Trigonal PdAg2Br6 from first principles

This crystal was modelled from PdAg2F6 (P-3; itself a constructed crystal) by replacing F by Br.

Our DFT code relaxed the cell in r2SCAN, with our DFT code's soft PAW datasets, plane waves to 500 eV, Gaussian smearing of 0.02 eV. That geometry also served for G0W0@HSE06 (VASP). A copy was also relaxed with PBEsol (our DFT code).

Computing times, on virtual CPUs of a shared AMD EPYC server
Method | k-points | One run
r2SCAN (our DFT code) | 5×5×4 | 39 s on 1 CPU
r2SCAN (GPAW) | 5×5×4 | not given
PBEsol (our DFT code) | 5×5×4 | 24 s on 1 CPU
r2SCAN+rVV10 (VASP) | 5×5×4 | not given
HSE06 (VASP) | 3×3×3 | not given
PBE0 (our DFT code) | 3×3×3 | 68 s on 1 CPU
G0W0@HSE06 (VASP) | 3×3×2 | not given
evGW0@r2SCAN (VASP) | 3×3×2 | not given
PBEsol+DMFT (w2dynamics) | 6×6×6 | not given
One run is the wall time to compute the 9-atom cell from scratch, at fixed geometry with those k-points, plus any analysis of its bands, orbitals and charges, which differs between methods. DMFT's k-points and times are for primitive cells, which can have fewer atoms, and one run covers its bands and all the iterations of its loop.

The G0W0@HSE06 k-mesh misses a band edge, which was reached by a step of 0.29 eV along the r2SCAN bands. The formation energy's elemental references include the Br2 molecule.

Property | r2SCAN | G0W0@HSE06 | PBEsol
Band gap (eV) | 0.11 | 0.86 | 0.00
Formation energy (eV/atom) | −0.486 | n/a | −0.408
Volume per atom (Å³) | 25.75 | n/a | 24.64
Bulk modulus (GPa) | n/a | n/a | 54
Shear modulus (GPa) | n/a | n/a | 11

The self-consistent evGW0@r2SCAN in the program VASP gives a band gap of 0.73 eV. PBE0 typically makes a semiconductor's gap 0.5 eV too wide. The hybrid PBE0 in our DFT code disagrees on the band gap, giving 1.17 eV. Dynamical mean-field theory (PBEsol+DMFT in w2dynamics; U = 5.2 eV and J = 0.7 eV on Pd d; a static U of 3 eV on Br p) describes the paramagnet at 600 K. Such results depend on U and J, and some true Mott insulators stay metals. The paramagnet is a semimetal, or has a gap too narrow to survive at this temperature. It has no large unscreened d moment.

At 0 K, PBEsol finds no imaginary vibration at the zone centre, though local-orbital WC in the program SIESTA finds a vibration that is very soft or unstable.

The crystal is trigonal (P-31m). Its primitive cell in POSCAR format:
PdAg2Br6
1.0
6.6064 0 0
-3.3032 5.7213 0
0 0 6.1317
Br Pd Ag
6 1 2
Direct
0.6829 0 0.2335
0.3171 0 0.7665
0.3171 0.3171 0.2335
0.6829 0.6829 0.7665
0 0.6829 0.2335
0 0.3171 0.7665
0 0 0
0.3333 0.6667 0.5
0.6667 0.3333 0.5